Relaxed point defects in PtRhSiAs (Pmn21)

Each is one defect in a periodic cell, named by the atoms that it adds and removes. Nearby atoms may have rearranged, and its site needn't be the most stable one. Unless it was free, the lattice is the bulk crystal's, which may come from another functional.

One interstitial H atom (As8HPt8Rh8Si8), relaxed in r2SCAN with the lattice free:
33
Lattice="0 -11.4932 -0.0548 0 -17.2102 5.9707 -7.1361 5.7466 0.0274" pbc="T T T"
Si -1.793 -11.125 0.433
Si -5.362 -5.511 0.369
Si -1.796 -5.378 0.461
Si -5.362 0.388 0.505
Pt -0.015 -12.755 1.083
Pt -3.573 -7.008 1.111
Pt -0.017 -7.008 1.095
Pt -3.572 -1.262 1.122
H -5.362 -4.306 1.544
Rh -0.021 -15.817 1.748
Rh -3.567 -10.07 1.775
Rh -0.019 -10.046 1.782
Rh -3.569 -4.299 1.809
As -1.794 -13.983 2.483
As -5.362 -13.878 2.498
As -5.362 -8.251 2.52
As -1.795 -8.237 2.51
Si -0.029 -17.551 3.438
Si -3.584 -17.543 3.446
Si -3.559 -11.804 3.466
Si -0.004 -11.797 3.473
Pt -1.787 -21.655 4.066
Pt -1.801 -15.908 4.093
Pt -5.362 -15.848 4.124
Pt -5.362 -10.195 4.143
Rh -5.362 -18.556 4.742
Rh -1.802 -18.599 4.749
Rh -5.362 -12.906 4.76
Rh -1.786 -12.852 4.777
As -0.012 -26.141 5.431
As -3.576 -20.394 5.459
As -0.033 -20.421 5.491
As -3.556 -14.674 5.519
